Relaxed point defects in HfO2 (Pca21)

Each is one defect in a periodic cell, named by the atoms that it adds and removes. Nearby atoms may have rearranged, and its site needn't be the most stable one. Unless it was free, the lattice is the bulk crystal's, which may come from another functional.

H in place of one O atom (HHf32O63, charge -1), loosely relaxed in r2SCAN:
96
Lattice="10.4936 0 0 5.2468 -10.0611 0 5.2468 0 -10.1195" pbc="T T T"
Hf 10.667 -8.886 -10.078
Hf 15.925 -8.874 -10.1
Hf 13.301 -6.205 -10.105
Hf 18.562 -6.204 -10.094
Hf 15.911 -3.873 -10.107
Hf 8.042 -1.183 -10.113
Hf 13.261 -1.222 -10.058
O 14.551 -9.88 -8.854
O 17.176 -5.213 -8.855
O 14.543 -4.87 -8.872
O 19.8 -9.888 -8.83
O 11.913 -5.237 -8.816
O 9.308 -4.8 -8.843
O 6.675 -0.189 -8.845
O 11.948 -0.108 -8.849
O 11.291 -2.666 -8.545
O 11.211 -7.876 -8.281
O 16.47 -7.86 -8.297
O 8.619 -7.177 -8.282
O 13.84 -7.224 -8.31
O 5.967 -2.868 -8.3
O 8.586 -2.178 -8.312
O 13.833 -2.196 -8.262
Hf 12.937 -8.88 -7.574
Hf 18.228 -8.861 -7.579
Hf 15.565 -6.193 -7.586
Hf 7.713 -3.862 -7.579
Hf 5.075 -1.196 -7.571
Hf 10.33 -1.166 -7.595
Hf 10.385 -6.116 -7.515
Hf 12.828 -3.879 -7.502
H 10.996 -4.218 -6.985
O 9.089 -9.874 -6.312
O 14.338 -9.865 -6.317
O 6.444 -5.227 -6.323
O 9.021 -4.919 -6.292
O 14.33 -4.839 -6.331
O 6.465 -0.205 -6.316
O 11.715 -0.21 -6.321
O 7.173 -7.918 -5.762
O 15.051 -7.213 -5.776
O 7.164 -2.871 -5.773
O 4.544 -2.171 -5.755
O 9.778 -2.187 -5.822
O 12.428 -7.921 -5.749
O 9.813 -7.204 -5.72
O 12.419 -2.893 -5.726
Hf 15.912 -8.905 -5.053
Hf 13.297 -6.204 -5.082
Hf 5.413 -3.868 -5.059
Hf 10.684 -3.936 -5.124
Hf 8.061 -1.188 -5.062
Hf 10.681 -8.894 -5.04
Hf 8.026 -6.242 -5.027
Hf 13.296 -1.172 -5.043
O 9.286 -9.884 -3.79
O 14.542 -9.888 -3.781
O 6.645 -5.236 -3.794
O 11.898 -5.231 -3.829
O 9.277 -4.864 -3.797
O 14.524 -4.851 -3.795
O 6.675 -0.204 -3.781
O 11.91 -0.196 -3.785
O 5.951 -2.871 -3.257
O 8.587 -2.191 -3.265
O 5.949 -7.894 -3.245
O 11.194 -7.913 -3.215
O 8.568 -7.217 -3.216
O 13.813 -7.21 -3.205
O 11.197 -2.87 -3.233
O 3.327 -2.177 -3.248
Hf 7.708 -3.874 -2.551
Hf 7.69 -8.899 -2.506
Hf 12.952 -8.903 -2.498
Hf 5.061 -6.215 -2.518
Hf 10.323 -6.211 -2.531
Hf 12.927 -3.861 -2.54
Hf 5.081 -1.181 -2.529
Hf 10.316 -1.203 -2.504
O 9.069 -9.881 -1.26
O 6.462 -5.234 -1.254
O 11.701 -5.224 -1.275
O 3.828 -4.854 -1.266
O 9.081 -4.849 -1.273
O 1.195 -0.19 -1.252
O 14.299 -9.905 -1.234
O 6.432 -0.191 -1.245
O 7.18 -2.861 -0.794
O 4.519 -2.189 -0.759
O 7.17 -7.9 -0.699
O 12.424 -7.883 -0.695
O 4.551 -7.212 -0.706
O 9.793 -7.2 -0.712
O 1.914 -2.861 -0.72
O 9.785 -2.188 -0.692
Hf 5.428 -3.837 -0.024

H in place of one O atom (HHf32O63, charge -3), loosely relaxed in r2SCAN:
96
Lattice="10.4936 0 0 5.2468 -10.0611 0 5.2468 0 -10.1195" pbc="T T T"
Hf 15.93 -8.852 -10.112
Hf 13.285 -6.238 -10.116
Hf 18.595 -6.205 -10.071
Hf 10.64 -3.879 -10.075
Hf 15.926 -3.842 -10.112
Hf 8.061 -1.138 -10.057
O 14.706 -10.025 -8.975
O 19.825 -9.871 -8.896
O 9.221 -4.767 -8.89
O 14.546 -4.845 -8.862
O 11.959 -5.203 -8.844
O 17.15 -5.232 -8.848
O 12 -0.162 -8.845
O 6.678 -0.007 -8.845
H 11.378 -7.714 -8.685
O 13.949 -7.332 -8.493
O 16.527 -7.866 -8.309
O 8.726 -7.244 -8.296
O 5.977 -2.816 -8.329
O 11.203 -2.837 -8.319
O 8.551 -2.152 -8.26
O 13.841 -2.172 -8.322
Hf 18.244 -8.874 -7.597
Hf 15.538 -6.214 -7.612
Hf 7.739 -3.892 -7.584
Hf 12.943 -3.844 -7.584
Hf 5.113 -1.123 -7.595
Hf 10.33 -1.149 -7.587
Hf 10.568 -6.495 -7.375
Hf 12.728 -8.621 -7.339
O 14.361 -9.857 -6.367
O 14.333 -4.834 -6.36
O 9.068 -9.913 -6.342
O 6.442 -5.232 -6.339
O 11.688 -5.117 -6.257
O 9.069 -4.826 -6.293
O 6.508 -0.333 -6.29
O 11.717 -0.172 -6.338
O 7.194 -7.883 -5.777
O 15.007 -7.213 -5.831
O 12.385 -2.826 -5.784
O 4.531 -2.183 -5.79
O 9.777 -2.153 -5.76
O 7.173 -2.9 -5.731
O 9.839 -7.095 -5.504
O 12.61 -8.206 -5.21
Hf 10.68 -8.904 -5.089
Hf 15.88 -8.901 -5.104
Hf 13.205 -6.244 -5.109
Hf 5.403 -3.861 -5.074
Hf 13.28 -1.179 -5.064
Hf 8.028 -1.143 -5.089
Hf 8.027 -6.168 -5.044
Hf 10.611 -3.849 -5.048
O 9.226 -9.878 -3.816
O 14.508 -9.881 -3.823
O 6.622 -5.224 -3.796
O 11.858 -5.244 -3.778
O 9.23 -4.801 -3.769
O 14.49 -4.844 -3.833
O 6.593 -0.277 -3.759
O 11.862 -0.207 -3.82
O 5.909 -7.901 -3.285
O 3.305 -2.186 -3.26
O 8.507 -7.162 -3.2
O 13.809 -7.154 -3.164
O 5.904 -2.887 -3.226
O 11.183 -2.867 -3.232
O 8.553 -2.169 -3.227
O 11.112 -7.937 -3.114
Hf 7.683 -8.892 -2.573
Hf 12.893 -8.858 -2.601
Hf 10.292 -1.18 -2.552
Hf 5.049 -6.201 -2.545
Hf 10.292 -6.198 -2.529
Hf 12.929 -3.878 -2.525
Hf 7.66 -3.849 -2.513
Hf 5.046 -1.17 -2.52
O 9.043 -9.875 -1.297
O 14.313 -9.862 -1.309
O 6.425 -5.206 -1.261
O 11.683 -5.2 -1.259
O 3.815 -4.866 -1.29
O 9.054 -4.834 -1.255
O 1.197 -0.21 -1.29
O 6.435 -0.182 -1.247
O 7.153 -7.892 -0.8
O 12.457 -7.885 -0.698
O 4.578 -7.19 -0.711
O 9.807 -7.186 -0.746
O 1.928 -2.846 -0.708
O 7.16 -2.84 -0.716
O 4.521 -2.201 -0.725
O 9.793 -2.163 -0.725
Hf 5.43 -8.917 -0.079
Hf 8.039 -1.161 -0.012

H in place of one O atom (HHf32O63, charge -2, atomic moments summing to 0.7 μB), relaxed in r2SCAN:
96
Lattice="10.4936 0 0 5.2468 -10.0611 0 5.2468 0 -10.1195" pbc="T T T"
Hf 15.924 -8.886 -10.118
Hf 13.271 -6.227 -10.098
Hf 18.574 -6.201 -10.087
Hf 10.643 -3.873 -10.067
Hf 15.919 -3.842 -10.094
Hf 8.065 -1.143 -10.085
O 14.63 -9.965 -8.949
O 19.79 -9.869 -8.901
O 9.255 -4.833 -8.868
O 11.954 -0.183 -8.855
O 6.636 -0.064 -8.864
O 11.942 -5.203 -8.838
O 17.158 -5.232 -8.839
O 14.549 -4.838 -8.849
H 11.302 -7.734 -8.722
O 16.471 -7.889 -8.298
O 8.656 -7.254 -8.305
O 13.838 -7.212 -8.326
O 5.976 -2.829 -8.31
O 11.199 -2.845 -8.297
O 8.562 -2.168 -8.292
O 13.838 -2.174 -8.319
Hf 18.212 -8.897 -7.594
Hf 15.562 -6.21 -7.592
Hf 7.743 -3.89 -7.582
Hf 12.947 -3.857 -7.585
Hf 5.095 -1.125 -7.594
Hf 10.306 -1.143 -7.592
Hf 12.668 -8.696 -7.453
Hf 10.452 -6.475 -7.448
O 14.333 -9.841 -6.366
O 9.052 -9.924 -6.343
O 6.468 -5.227 -6.328
O 11.752 -5.235 -6.273
O 9.108 -4.841 -6.308
O 14.348 -4.828 -6.332
O 6.512 -0.324 -6.288
O 11.702 -0.187 -6.339
O 7.189 -7.893 -5.773
O 15.052 -7.172 -5.77
O 12.401 -2.866 -5.778
O 4.54 -2.181 -5.778
O 9.791 -2.166 -5.765
O 7.194 -2.902 -5.741
O 9.799 -7.118 -5.566
O 12.532 -7.993 -5.448
Hf 10.676 -8.89 -5.123
Hf 15.886 -8.894 -5.098
Hf 10.65 -3.883 -5.07
Hf 5.434 -3.844 -5.066
Hf 13.278 -1.189 -5.061
Hf 8.046 -1.15 -5.088
Hf 8.034 -6.179 -5.037
Hf 13.306 -6.176 -5.02
O 9.245 -9.874 -3.828
O 14.51 -9.866 -3.823
O 6.645 -5.215 -3.777
O 11.894 -5.221 -3.764
O 9.264 -4.814 -3.77
O 14.526 -4.833 -3.8
O 6.629 -0.213 -3.784
O 11.873 -0.202 -3.824
O 5.924 -7.902 -3.265
O 3.315 -2.177 -3.251
O 11.151 -7.907 -3.151
O 8.529 -7.168 -3.193
O 13.818 -7.164 -3.181
O 5.933 -2.863 -3.236
O 11.191 -2.863 -3.248
O 8.559 -2.165 -3.228
Hf 7.693 -8.894 -2.571
Hf 12.902 -8.864 -2.56
Hf 10.3 -1.184 -2.562
Hf 5.077 -6.203 -2.522
Hf 10.3 -6.204 -2.506
Hf 12.932 -3.851 -2.501
Hf 7.683 -3.848 -2.506
Hf 5.062 -1.158 -2.541
O 9.068 -9.871 -1.304
O 14.319 -9.876 -1.308
O 3.822 -4.856 -1.274
O 1.214 -0.219 -1.301
O 6.451 -0.195 -1.262
O 6.433 -5.214 -1.243
O 11.688 -5.208 -1.244
O 9.055 -4.843 -1.245
O 7.161 -7.902 -0.775
O 12.441 -7.894 -0.696
O 4.556 -7.205 -0.727
O 9.793 -7.195 -0.69
O 1.926 -2.85 -0.702
O 7.161 -2.855 -0.705
O 4.529 -2.188 -0.728
O 9.794 -2.17 -0.729
Hf 5.407 -8.932 -0.105
Hf 8.042 -1.174 -0.007

H in place of one O atom (HHf32O63, atomic moments summing to 0.7 μB), loosely relaxed in r2SCAN:
96
Lattice="10.4936 0 0 5.2468 -10.0611 0 5.2468 0 -10.1195" pbc="T T T"
Hf 10.664 -8.886 -10.09
Hf 15.907 -8.875 -10.105
Hf 13.284 -6.201 -10.087
Hf 18.536 -6.196 -10.112
Hf 15.901 -3.869 -10.115
Hf 10.654 -3.837 -10.104
Hf 8.027 -1.185 -10.116
Hf 13.271 -1.187 -10.091
O 14.524 -9.872 -8.857
O 17.147 -5.22 -8.859
O 19.775 -9.881 -8.841
O 11.892 -5.238 -8.777
O 14.526 -4.853 -8.85
O 9.27 -4.817 -8.848
O 6.654 -0.198 -8.847
O 11.908 -0.155 -8.85
O 11.21 -2.776 -8.392
O 11.199 -7.895 -8.289
O 16.455 -7.876 -8.295
O 8.598 -7.185 -8.29
O 13.832 -7.22 -8.301
O 5.947 -2.865 -8.305
O 8.565 -2.169 -8.301
O 13.804 -2.183 -8.288
Hf 12.933 -8.889 -7.582
Hf 18.202 -8.881 -7.581
Hf 10.316 -6.17 -7.563
Hf 15.556 -6.201 -7.581
Hf 7.691 -3.855 -7.582
Hf 5.069 -1.181 -7.58
Hf 10.312 -1.157 -7.596
Hf 12.881 -3.841 -7.528
O 9.084 -9.874 -6.315
O 14.327 -9.866 -6.32
H 11.777 -5.366 -6.265
O 6.441 -5.219 -6.318
O 9.067 -4.862 -6.3
O 14.285 -4.877 -6.304
O 6.451 -0.199 -6.316
O 11.714 -0.212 -6.321
O 7.182 -7.908 -5.765
O 12.423 -7.913 -5.753
O 15.063 -7.224 -5.761
O 7.158 -2.863 -5.768
O 4.525 -2.192 -5.781
O 9.779 -2.157 -5.781
O 9.823 -7.172 -5.744
O 12.412 -2.915 -5.734
Hf 10.628 -3.848 -5.091
Hf 8.036 -1.171 -5.053
Hf 10.665 -8.889 -5.044
Hf 15.923 -8.914 -5.043
Hf 13.347 -6.267 -5.011
Hf 8.03 -6.216 -5.035
Hf 5.412 -3.863 -5.042
Hf 13.289 -1.181 -5.047
O 11.893 -5.221 -3.878
O 9.28 -9.89 -3.795
O 14.529 -9.881 -3.784
O 6.656 -5.229 -3.774
O 9.267 -4.85 -3.786
O 14.542 -4.862 -3.776
O 6.657 -0.195 -3.784
O 11.908 -0.197 -3.786
O 3.328 -2.186 -3.251
O 5.949 -7.895 -3.238
O 11.199 -7.897 -3.231
O 8.572 -7.219 -3.242
O 13.829 -7.214 -3.204
O 5.947 -2.864 -3.247
O 11.191 -2.859 -3.246
O 8.573 -2.181 -3.25
Hf 7.69 -8.894 -2.509
Hf 12.938 -8.906 -2.501
Hf 5.087 -6.208 -2.49
Hf 10.307 -6.21 -2.534
Hf 7.7 -3.859 -2.52
Hf 12.928 -3.869 -2.549
Hf 5.068 -1.18 -2.52
Hf 10.314 -1.187 -2.508
O 9.068 -9.881 -1.262
O 11.697 -5.225 -1.295
O 3.82 -4.846 -1.264
O 9.073 -4.847 -1.257
O 1.197 -0.189 -1.255
O 6.44 -0.187 -1.254
O 14.311 -9.885 -1.246
O 6.455 -5.222 -1.224
O 7.16 -7.889 -0.705
O 12.41 -7.888 -0.701
O 4.543 -7.201 -0.691
O 9.778 -7.198 -0.715
O 1.905 -2.866 -0.727
O 7.159 -2.856 -0.734
O 4.522 -2.178 -0.728
O 9.776 -2.18 -0.704

H in place of one O atom (HHf64O127, charge +1), loosely relaxed in r2SCAN:
192
Lattice="0 10.0611 10.1195 0 10.0611 -10.1195 -10.4936 10.0611 0" pbc="T T T"
O -9.082 19.926 -8.854
O -1.212 10.248 -8.847
O -3.833 14.905 -8.846
O -6.456 15.277 -8.848
O -1.915 12.921 -8.299
O -7.165 17.941 -8.307
Hf -0.174 8.882 -7.58
Hf -2.805 11.223 -7.573
Hf -5.421 13.917 -7.579
Hf -8.049 16.263 -7.583
O -1.417 10.256 -6.315
O -4.033 14.905 -6.319
O -6.665 15.277 -6.318
O -9.29 19.955 -6.319
O -0.708 7.887 -5.771
O -3.323 12.237 -5.77
O -5.955 12.916 -5.775
O -0.689 12.948 -5.78
O -8.582 17.271 -5.78
O -3.326 17.263 -5.771
O -5.954 17.949 -5.77
O -8.608 22.366 -5.826
Hf -10.329 21.297 -5.053
Hf -2.451 8.889 -5.048
Hf -5.078 11.239 -5.043
Hf -7.699 13.917 -5.045
Hf -2.46 13.925 -5.049
Hf -10.322 16.266 -5.044
Hf -5.077 16.264 -5.045
Hf -7.697 18.943 -5.047
O -1.199 5.216 -3.786
O -3.831 9.875 -3.788
O -6.46 10.228 -3.8
O -1.202 10.252 -3.791
O -9.075 14.903 -3.772
O -3.833 14.903 -3.788
O -6.456 15.278 -3.785
O -1.219 15.277 -3.783
O -9.081 19.941 -3.796
O -3.829 19.932 -3.784
O -6.455 20.305 -3.785
O -1.917 12.908 -3.259
O -1.916 17.941 -3.251
O -9.765 22.312 -3.264
O -1.915 7.891 -3.246
O -4.547 12.232 -3.24
O -7.164 12.908 -3.248
O -9.787 17.266 -3.238
O -4.545 17.266 -3.242
O -7.171 17.947 -3.236
O -7.135 22.956 -3.21
Hf -0.169 3.856 -2.508
Hf -2.786 6.212 -2.518
Hf -5.422 8.888 -2.517
Hf -0.178 8.885 -2.521
Hf -8.049 11.232 -2.521
Hf -2.802 11.233 -2.516
Hf -5.428 13.916 -2.514
Hf -0.188 13.907 -2.527
Hf -8.044 16.267 -2.505
Hf -2.805 16.267 -2.515
Hf -5.419 18.943 -2.513
Hf -8.051 21.269 -2.505
O -1.418 5.22 -1.26
O -4.048 9.877 -1.259
O -6.67 10.243 -1.265
O -1.421 10.243 -1.262
O -4.047 14.906 -1.257
O -6.672 15.272 -1.25
O -1.421 15.274 -1.26
O -9.288 19.935 -1.263
O -4.041 19.936 -1.255
O -6.663 20.31 -1.257
O -9.285 24.961 -1.31
O -9.293 14.903 -1.214
O -0.714 2.856 -0.704
O -3.334 7.21 -0.714
O -5.957 7.885 -0.718
O -0.709 7.883 -0.712
O -8.583 12.235 -0.715
O -3.338 12.239 -0.715
O -5.967 12.919 -0.708
O -0.712 12.913 -0.729
O -8.58 17.263 -0.692
O -3.336 17.265 -0.712
O -5.961 17.946 -0.714
O -0.713 17.943 -0.713
O -8.579 22.295 -0.715
O -3.332 22.302 -0.713
O -5.943 22.983 -0.696
O -8.579 27.318 -0.733
Hf -2.459 3.868 -0.002
Hf -5.08 6.211 0.017
Hf -7.704 8.877 0.004
Hf -2.459 8.891 0.011
Hf -10.326 11.227 0.002
Hf -5.081 11.238 0.014
Hf -7.706 13.911 0.028
Hf -2.458 13.921 0.014
Hf -10.331 16.278 0.025
Hf -5.079 16.265 0.013
Hf -2.454 18.942 0.015
Hf -7.699 18.957 0.003
Hf -10.326 21.303 0.013
Hf -5.071 21.295 0.015
Hf -7.694 23.975 0.008
Hf -10.323 26.32 -0.003
O -1.218 5.213 1.266
O -3.836 9.877 1.271
O -6.46 10.242 1.267
O -1.212 10.253 1.265
O -3.839 14.902 1.275
O -6.459 15.287 1.282
O -1.211 15.281 1.269
O -9.081 19.937 1.268
O -3.834 19.934 1.275
O -6.453 20.307 1.271
O -9.081 24.964 1.251
O -9.084 14.883 1.376
O -4.54 7.208 1.818
O -1.915 7.887 1.816
O -9.796 12.225 1.803
O -4.547 12.239 1.82
O -7.159 12.899 1.805
O -1.917 12.917 1.811
O -9.792 17.268 1.83
O -4.546 17.271 1.813
O -1.923 17.949 1.826
O -7.167 17.956 1.805
O -9.79 22.297 1.818
O -4.534 22.295 1.821
O -7.164 22.976 1.816
O -9.789 27.326 1.804
Hf -0.224 3.819 2.51
Hf -2.803 6.211 2.54
Hf -5.427 8.888 2.539
Hf -0.181 8.907 2.533
Hf -8.049 11.224 2.525
Hf -2.8 11.242 2.538
Hf -5.437 13.91 2.544
Hf -0.181 13.919 2.541
Hf -8.022 16.318 2.526
Hf -2.81 16.268 2.545
Hf -5.414 18.954 2.537
Hf -8.043 21.297 2.543
O -1.385 5.232 3.799
O -4.04 9.867 3.801
O -6.673 10.252 3.801
O -1.418 10.256 3.795
O -4.088 14.921 3.808
H -9.408 15 3.769
O -6.788 15.204 3.809
O -1.437 15.274 3.802
O -9.285 19.922 3.801
O -4.046 19.937 3.802
O -6.667 20.295 3.8
O -9.293 24.968 3.8
O -3.325 12.232 4.348
O -0.706 12.919 4.35
O -8.607 17.213 4.341
O -5.988 17.908 4.314
O -8.578 22.292 4.347
O -0.711 7.915 4.353
O -5.932 12.891 4.358
O -3.34 17.273 4.352
Hf -2.459 8.895 5.07
Hf -5.059 11.211 5.079
Hf -2.451 13.911 5.079
Hf -10.373 16.315 5.096
Hf -5.075 16.275 5.092
Hf -7.706 18.939 5.065
Hf -10.323 21.296 5.071
Hf -7.626 13.83 5.157
O -9.079 14.914 6.215
O -1.212 10.25 6.33
O -3.815 14.908 6.341
O -6.426 15.255 6.348
O -9.08 19.926 6.328
O -4.53 12.234 6.878
O -1.911 12.92 6.884
O -9.798 17.26 6.878
O -4.538 17.269 6.872
O -7.163 17.925 6.855
O -9.791 22.293 6.879
Hf -0.181 8.892 7.603
Hf -2.794 11.236 7.605
Hf -5.382 13.913 7.63
Hf -8.042 16.253 7.582
O -1.418 10.242 8.861
O -4.033 14.913 8.87
O -6.664 15.276 8.858
O -9.291 19.931 8.856

H in place of one O atom (HHf32O63, charge +1), loosely relaxed in HSE06:
96
Lattice="10.4936 0 0 5.2468 -10.0611 0 5.2468 0 -10.1195" pbc="T T T"
Hf 10.673 -8.887 -10.112
Hf 15.911 -8.879 -10.104
Hf 13.294 -6.208 -10.086
Hf 10.657 -3.839 -10.086
Hf 8.04 -1.188 -10.115
Hf 13.293 -1.168 -10.114
O 14.528 -9.882 -8.859
O 19.782 -9.878 -8.853
O 17.151 -5.215 -8.866
O 9.269 -4.852 -8.859
O 6.667 -0.185 -8.852
O 11.906 -0.183 -8.855
O 14.539 -4.838 -8.846
O 11.907 -5.231 -8.746
O 11.202 -7.89 -8.322
O 16.456 -7.883 -8.308
O 8.58 -7.206 -8.313
O 13.846 -7.224 -8.328
O 11.204 -2.85 -8.297
O 5.962 -2.844 -8.331
O 8.586 -2.185 -8.316
O 13.833 -2.166 -8.321
Hf 12.943 -8.881 -7.589
Hf 18.185 -8.898 -7.579
Hf 10.26 -6.244 -7.616
Hf 15.554 -6.213 -7.576
Hf 7.679 -3.848 -7.583
Hf 12.97 -3.802 -7.595
Hf 5.087 -1.165 -7.586
Hf 10.31 -1.164 -7.588
O 9.082 -9.886 -6.321
O 14.319 -9.868 -6.325
O 6.426 -5.196 -6.315
H 11.56 -5.113 -6.349
O 14.209 -4.923 -6.318
O 9.094 -4.837 -6.322
O 6.451 -0.16 -6.317
O 11.713 -0.2 -6.324
O 7.182 -7.89 -5.782
O 12.386 -7.815 -5.824
O 9.807 -7.175 -5.793
O 15.068 -7.233 -5.77
O 12.385 -2.913 -5.784
O 7.158 -2.841 -5.786
O 4.516 -2.215 -5.816
O 9.781 -2.146 -5.774
Hf 13.297 -1.194 -5.057
Hf 10.663 -8.874 -5.049
Hf 15.94 -8.907 -5.04
Hf 13.381 -6.295 -4.959
Hf 8.044 -6.206 -5.042
Hf 5.43 -3.843 -5.024
Hf 10.619 -3.803 -5.022
Hf 8.041 -1.163 -5.046
O 11.922 -5.204 -3.909
O 9.293 -9.897 -3.804
O 14.539 -9.881 -3.79
O 6.689 -5.211 -3.764
O 14.576 -4.874 -3.775
O 9.288 -4.85 -3.78
O 6.663 -0.172 -3.794
O 11.924 -0.196 -3.793
O 11.231 -7.87 -3.27
O 8.598 -7.228 -3.276
O 11.198 -2.858 -3.252
O 5.97 -2.847 -3.255
O 3.346 -2.2 -3.276
O 8.585 -2.181 -3.257
O 5.973 -7.889 -3.249
O 13.866 -7.228 -3.21
Hf 7.701 -8.89 -2.517
Hf 12.938 -8.906 -2.502
Hf 5.118 -6.21 -2.478
Hf 10.309 -6.218 -2.526
Hf 12.95 -3.867 -2.545
Hf 7.707 -3.843 -2.496
Hf 5.071 -1.178 -2.518
Hf 10.321 -1.173 -2.513
O 9.076 -9.891 -1.268
O 14.328 -9.88 -1.262
O 11.707 -5.218 -1.309
O 9.078 -4.856 -1.254
O 3.828 -4.85 -1.269
O 1.21 -0.183 -1.263
O 6.453 -0.182 -1.265
O 6.458 -5.205 -1.208
O 7.159 -7.875 -0.73
O 12.402 -7.887 -0.722
O 4.541 -7.202 -0.699
O 9.775 -7.21 -0.734
O 1.914 -2.862 -0.746
O 7.157 -2.851 -0.703
O 4.537 -2.183 -0.725
O 9.778 -2.181 -0.729
Hf 13.283 -6.2 -0.012
Hf 10.672 -3.856 -0.005

H in place of one O atom (HHf32O63, atomic moments summing to 0.7 μB), relaxed in HSE06:
96
Lattice="10.4936 0 0 5.2468 -10.0611 0 5.2468 0 -10.1195" pbc="T T T"
Hf 10.666 -8.885 -10.084
Hf 15.91 -8.874 -10.099
Hf 13.288 -6.203 -10.081
Hf 18.539 -6.198 -10.108
Hf 15.905 -3.868 -10.111
Hf 10.657 -3.835 -10.1
Hf 8.03 -1.185 -10.11
Hf 13.273 -1.188 -10.085
O 14.528 -9.879 -8.855
O 17.154 -5.212 -8.858
O 14.533 -4.863 -8.852
O 19.778 -9.888 -8.838
O 11.893 -5.23 -8.771
O 9.273 -4.822 -8.847
O 6.659 -0.191 -8.845
O 11.913 -0.147 -8.847
O 11.219 -2.767 -8.4
O 11.206 -7.888 -8.296
O 16.46 -7.868 -8.303
O 8.6 -7.192 -8.299
O 13.836 -7.227 -8.308
O 5.954 -2.858 -8.313
O 8.571 -2.176 -8.308
O 13.811 -2.188 -8.295
Hf 12.929 -8.888 -7.575
Hf 18.197 -8.879 -7.575
Hf 10.307 -6.175 -7.564
Hf 15.553 -6.202 -7.576
Hf 7.687 -3.853 -7.577
Hf 5.066 -1.183 -7.574
Hf 10.309 -1.157 -7.591
Hf 12.885 -3.837 -7.527
O 9.079 -9.881 -6.313
O 14.323 -9.874 -6.318
H 11.784 -5.367 -6.279
O 6.438 -5.211 -6.316
O 9.067 -4.869 -6.298
O 14.282 -4.884 -6.304
O 6.446 -0.193 -6.313
O 11.71 -0.207 -6.318
O 7.176 -7.901 -5.771
O 12.42 -7.909 -5.757
O 9.818 -7.178 -5.751
O 15.059 -7.231 -5.769
O 7.154 -2.856 -5.775
O 4.519 -2.198 -5.787
O 9.771 -2.164 -5.789
O 12.401 -2.914 -5.743
Hf 10.625 -3.842 -5.077
Hf 10.669 -8.887 -5.038
Hf 15.927 -8.914 -5.037
Hf 13.352 -6.27 -5.005
Hf 8.034 -6.219 -5.028
Hf 5.415 -3.861 -5.036
Hf 8.038 -1.171 -5.046
Hf 13.292 -1.183 -5.041
O 11.898 -5.213 -3.878
O 9.285 -9.897 -3.793
O 14.534 -9.888 -3.782
O 6.661 -5.222 -3.773
O 9.269 -4.857 -3.782
O 14.546 -4.869 -3.774
O 6.661 -0.187 -3.782
O 11.914 -0.19 -3.784
O 5.953 -2.856 -3.254
O 11.197 -2.849 -3.251
O 3.334 -2.194 -3.259
O 8.578 -2.187 -3.256
O 5.955 -7.888 -3.245
O 11.205 -7.888 -3.239
O 8.578 -7.227 -3.249
O 13.837 -7.223 -3.211
Hf 7.686 -8.893 -2.503
Hf 12.934 -8.905 -2.495
Hf 5.085 -6.21 -2.486
Hf 10.304 -6.211 -2.527
Hf 7.695 -3.857 -2.515
Hf 12.923 -3.866 -2.543
Hf 5.065 -1.181 -2.514
Hf 10.31 -1.188 -2.502
O 9.062 -9.888 -1.26
O 11.692 -5.218 -1.293
O 3.816 -4.853 -1.263
O 9.067 -4.854 -1.255
O 1.192 -0.181 -1.252
O 6.434 -0.18 -1.252
O 14.305 -9.892 -1.244
O 6.451 -5.215 -1.221
O 7.154 -7.882 -0.712
O 12.403 -7.881 -0.708
O 4.536 -7.208 -0.699
O 9.771 -7.206 -0.722
O 1.9 -2.859 -0.734
O 7.152 -2.848 -0.741
O 4.516 -2.186 -0.735
O 9.77 -2.187 -0.71
